Relaxed crystal structures

LaScNi2Bi2 (P-4m2), relaxed in r2SCAN:
{"group": "P-4m2", "cell": {"a": 4.586, "c": 6.489}, "sites": [["La", "1a", 0, 0, 0], ["Sc", "1c", 0.5, 0.5, 0.5], ["Bi", "1d", 0, 0, 0.5], ["Bi", "1b", 0.5, 0.5, 0], ["Ni", "2g", 0, 0.5, 0.2696]]}

La2ScCu3Sb4 (I-42d), relaxed in r2SCAN:
{"group": "I-42d", "cell": {"a": 9.618, "c": 9.902}, "sites": [["Sc", "4a", 0, 0, 0], ["La", "8d", 0.6243, 0.25, 0.125], ["Cu", "4b", 0, 0, 0.5], ["Cu", "8d", 0.117, 0.25, 0.125], ["Sb", "16e", 0.9218, 0.1787, 0.294]]}

Li2LaScMg2Sb4 (P-3m1), relaxed in r2SCAN:
{"group": "P-3m1", "cell": {"a": 4.547, "c": 14.903}, "sites": [["Sc", "1a", 0, 0, 0], ["La", "1b", 0, 0, 0.5], ["Sb", "2d", "1/3", "2/3", 0.1075], ["Mg", "2d", "2/3", "1/3", 0.1865], ["Li", "2d", "1/3", "2/3", 0.3141], ["Sb", "2d", "2/3", "1/3", 0.3718]]}

La2Sc2O5 (Pnma), relaxed in r2SCAN:
{"group": "Pnma", "cell": {"a": 5.728, "b": 16.205, "c": 5.713}, "sites": [["La", "8d", 0.0292, 0.1241, 0.5101], ["Sc", "4a", 0, 0, 0], ["Sc", "4c", 0.0027, 0.25, 0.9981], ["O", "4c", 0.2029, 0.25, 0.2959], ["O", "8d", 0.3156, 0.0144, 0.1847], ["O", "8d", 0.9783, 0.1256, 0.9422]]}

Li2LaScCd2Sb4 (P-3m1), relaxed in PBEsol:
{"group": "P-3m1", "cell": {"a": 4.528, "c": 14.513}, "sites": [["Sc", "1a", 0, 0, 0], ["La", "1b", 0, 0, 0.5], ["Sb", "2d", "1/3", "2/3", 0.1016], ["Li", "2d", "2/3", "1/3", 0.1666], ["Cd", "2d", "1/3", "2/3", 0.2945], ["Sb", "2d", "2/3", "1/3", 0.3721]]}

Li2LaScHg2Sb4 (P-3m1), relaxed in r2SCAN:
{"group": "P-3m1", "cell": {"a": 4.585, "c": 14.682}, "sites": [["Sc", "1a", 0, 0, 0], ["La", "1b", 0, 0, 0.5], ["Sb", "2d", "1/3", "2/3", 0.101], ["Li", "2d", "2/3", "1/3", 0.1706], ["Hg", "2d", "1/3", "2/3", 0.2921], ["Sb", "2d", "2/3", "1/3", 0.3719]]}

LaScPd2Bi2 (R3m), relaxed in PBEsol:
{"group": "R3m", "cell": {"a": 4.674, "c": 23.224}, "sites": [["La", "3a", 0, 0, 0], ["Pd", "3a", 0, 0, 0.1278], ["Bi", "3a", 0, 0, 0.2455], ["Sc", "3a", 0, 0, 0.4998], ["Pd", "3a", 0, 0, 0.618], ["Bi", "3a", 0, 0, 0.755]]}

LaScPd2SnTe (P-4m2), relaxed in PBEsol:
{"group": "P-4m2", "cell": {"a": 4.62, "c": 6.616}, "sites": [["La", "1a", 0, 0, 0], ["Sc", "1c", 0.5, 0.5, 0.5], ["Sn", "1d", 0, 0, 0.5], ["Te", "1b", 0.5, 0.5, 0], ["Pd", "2g", 0, 0.5, 0.2753]]}

LaScPd2BiSb (P-4m2), relaxed in r2SCAN:
{"group": "P-4m2", "cell": {"a": 4.71, "c": 6.652}, "sites": [["La", "1a", 0, 0, 0], ["Sc", "1c", 0.5, 0.5, 0.5], ["Sb", "1d", 0, 0, 0.5], ["Bi", "1b", 0.5, 0.5, 0], ["Pd", "2g", 0, 0.5, 0.2844]]}

Li2LaScCd2Sb2As2 (P-3m1), relaxed in PBEsol:
{"group": "P-3m1", "cell": {"a": 4.389, "c": 14.306}, "sites": [["Sc", "1a", 0, 0, 0], ["La", "1b", 0, 0, 0.5], ["Sb", "2d", "1/3", "2/3", 0.1099], ["Cd", "2d", "2/3", "1/3", 0.201], ["Li", "2d", "1/3", "2/3", 0.3243], ["As", "2d", "2/3", "1/3", 0.3829]]}

Li2LaScCd2BiSbAs2 (P3m1), relaxed in r2SCAN:
{"group": "P3m1", "cell": {"a": 4.462, "c": 14.603}, "sites": [["Sc", "1a", 0, 0, 0], ["Sb", "1b", "1/3", "2/3", 0.1081], ["Cd", "1c", "2/3", "1/3", 0.1974], ["Li", "1b", "1/3", "2/3", 0.3195], ["As", "1c", "2/3", "1/3", 0.3765], ["La", "1a", 0, 0, 0.4929], ["As", "1b", "1/3", "2/3", 0.6092], ["Li", "1c", "2/3", "1/3", 0.6665], ["Cd", "1b", "1/3", "2/3", 0.7883], ["Bi", "1c", "2/3", "1/3", 0.8853]]}

Li2LaScCd2Sb4 (P-3m1), relaxed in PBEsol:
{"group": "P-3m1", "cell": {"a": 4.512, "c": 14.751}, "sites": [["Sc", "1a", 0, 0, 0], ["La", "1b", 0, 0, 0.5], ["Sb", "2d", "1/3", "2/3", 0.1038], ["Cd", "2d", "2/3", "1/3", 0.1871], ["Li", "2d", "1/3", "2/3", 0.3108], ["Sb", "2d", "2/3", "1/3", 0.3746]]}

LaScPd2Bi2 (R3m), relaxed in r2SCAN:
{"group": "R3m", "cell": {"a": 4.716, "c": 23.51}, "sites": [["La", "3a", 0, 0, 0], ["Pd", "3a", 0, 0, 0.1282], ["Bi", "3a", 0, 0, 0.2454], ["Sc", "3a", 0, 0, 0.4998], ["Pd", "3a", 0, 0, 0.6164], ["Bi", "3a", 0, 0, 0.7554]]}
